Relaxed structures: HfAgSi

In HfAgSi, every Si atom was replaced by Ga or Ge. Each began in the structure of HfAgSi, and the atoms and the lattice relaxed within its symmetry.

HfAgSi (P-6m2), relaxed in r2SCAN (our DFT code):
{"group": "P-6m2", "cell": {"a": 4.329, "c": 3.148}, "sites": [["Ag", "1d", "1/3", "2/3", 0.5], ["Hf", "1a", 0, 0, 0], ["Si", "1f", "2/3", "1/3", 0.5]]}

HfAgSi (P-6m2), relaxed in PBEsol (our DFT code):
{"group": "P-6m2", "cell": {"a": 4.312, "c": 3.115}, "sites": [["Ag", "1d", "1/3", "2/3", 0.5], ["Hf", "1a", 0, 0, 0], ["Si", "1f", "2/3", "1/3", 0.5]]}

HfAgSi (P-6m2), relaxed in PBEsol+SOC (VASP):
{"group": "P-6m2", "cell": {"a": 4.308, "c": 3.107}, "sites": [["Ag", "1d", "1/3", "2/3", 0.5], ["Hf", "1a", 0, 0, 0], ["Si", "1f", "2/3", "1/3", 0.5]]}

HfAgSi (P-6m2), relaxed in mBEEF (VASP):
{"group": "P-6m2", "cell": {"a": 4.308, "c": 3.108}, "sites": [["Ag", "1d", "1/3", "2/3", 0.5], ["Hf", "1a", 0, 0, 0], ["Si", "1f", "2/3", "1/3", 0.5]]}

HfAgSi (P-6m2), relaxed in rev-vdW-DF2 (CP2K):
{"group": "P-6m2", "cell": {"a": 4.375, "c": 3.123}, "sites": [["Ag", "1d", "1/3", "2/3", 0.5], ["Hf", "1a", 0, 0, 0], ["Si", "1f", "2/3", "1/3", 0.5]]}

HfAgGa (P-6m2), relaxed in PBEsol (our DFT code):
{"group": "P-6m2", "cell": {"a": 4.442, "c": 3.064}, "sites": [["Ag", "1d", "1/3", "2/3", 0.5], ["Ga", "1f", "2/3", "1/3", 0.5], ["Hf", "1a", 0, 0, 0]]}

HfAgGa (P-6m2), relaxed in PBEsol+SOC (VASP):
{"group": "P-6m2", "cell": {"a": 4.434, "c": 3.06}, "sites": [["Ag", "1d", "1/3", "2/3", 0.5], ["Ga", "1f", "2/3", "1/3", 0.5], ["Hf", "1a", 0, 0, 0]]}

HfAgGa (P-6m2), relaxed in mBEEF (VASP):
{"group": "P-6m2", "cell": {"a": 4.475, "c": 3.007}, "sites": [["Ag", "1d", "1/3", "2/3", 0.5], ["Ga", "1f", "2/3", "1/3", 0.5], ["Hf", "1a", 0, 0, 0]]}

HfAgGa (P-6m2), relaxed in rev-vdW-DF2 (CP2K):
{"group": "P-6m2", "cell": {"a": 4.504, "c": 3.088}, "sites": [["Ag", "1d", "1/3", "2/3", 0.5], ["Ga", "1f", "2/3", "1/3", 0.5], ["Hf", "1a", 0, 0, 0]]}

HfAgGe (P-6m2), relaxed in r2SCAN (our DFT code):
{"group": "P-6m2", "cell": {"a": 4.428, "c": 3.143}, "sites": [["Ag", "1d", "1/3", "2/3", 0.5], ["Ge", "1f", "2/3", "1/3", 0.5], ["Hf", "1a", 0, 0, 0]]}

HfAgGe (P-6m2), relaxed in PBEsol (our DFT code):
{"group": "P-6m2", "cell": {"a": 4.406, "c": 3.112}, "sites": [["Ag", "1d", "1/3", "2/3", 0.5], ["Ge", "1f", "2/3", "1/3", 0.5], ["Hf", "1a", 0, 0, 0]]}

HfAgGe (P-6m2), relaxed in PBEsol+SOC (VASP):
{"group": "P-6m2", "cell": {"a": 4.407, "c": 3.103}, "sites": [["Ag", "1d", "1/3", "2/3", 0.5], ["Ge", "1f", "2/3", "1/3", 0.5], ["Hf", "1a", 0, 0, 0]]}

HfAgGe (P-6m2), relaxed in mBEEF (VASP):
{"group": "P-6m2", "cell": {"a": 4.388, "c": 3.131}, "sites": [["Ag", "1d", "1/3", "2/3", 0.5], ["Ge", "1f", "2/3", "1/3", 0.5], ["Hf", "1a", 0, 0, 0]]}

HfAgGe (P-6m2), relaxed in rev-vdW-DF2 (CP2K):
{"group": "P-6m2", "cell": {"a": 4.494, "c": 3.126}, "sites": [["Ag", "1d", "1/3", "2/3", 0.5], ["Ge", "1f", "2/3", "1/3", 0.5], ["Hf", "1a", 0, 0, 0]]}

HfAgGa (P-6m2), held on the lattice of HfAgSi, relaxed in r2SCAN (our DFT code):
{"group": "P-6m2", "cell": {"a": 4.329, "c": 3.148}, "sites": [["Ag", "1d", "1/3", "2/3", 0.5], ["Ga", "1f", "2/3", "1/3", 0.5], ["Hf", "1a", 0, 0, 0]]}

HfAgGa (P-6m2), held on the lattice of HfAgSi, relaxed in PBEsol (our DFT code):
{"group": "P-6m2", "cell": {"a": 4.312, "c": 3.115}, "sites": [["Ag", "1d", "1/3", "2/3", 0.5], ["Ga", "1f", "2/3", "1/3", 0.5], ["Hf", "1a", 0, 0, 0]]}

HfAgGa (P-6m2), held on the lattice of HfAgSi, relaxed in PBEsol+SOC (VASP):
{"group": "P-6m2", "cell": {"a": 4.308, "c": 3.107}, "sites": [["Ag", "1d", "1/3", "2/3", 0.5], ["Ga", "1f", "2/3", "1/3", 0.5], ["Hf", "1a", 0, 0, 0]]}

HfAgGa (P-6m2), held on the lattice of HfAgSi, relaxed in mBEEF (VASP):
{"group": "P-6m2", "cell": {"a": 4.308, "c": 3.108}, "sites": [["Ag", "1d", "1/3", "2/3", 0.5], ["Ga", "1f", "2/3", "1/3", 0.5], ["Hf", "1a", 0, 0, 0]]}

HfAgGa (P-6m2), held on the lattice of HfAgSi, relaxed in rev-vdW-DF2 (CP2K):
{"group": "P-6m2", "cell": {"a": 4.375, "c": 3.123}, "sites": [["Ag", "1d", "1/3", "2/3", 0.5], ["Ga", "1f", "2/3", "1/3", 0.5], ["Hf", "1a", 0, 0, 0]]}
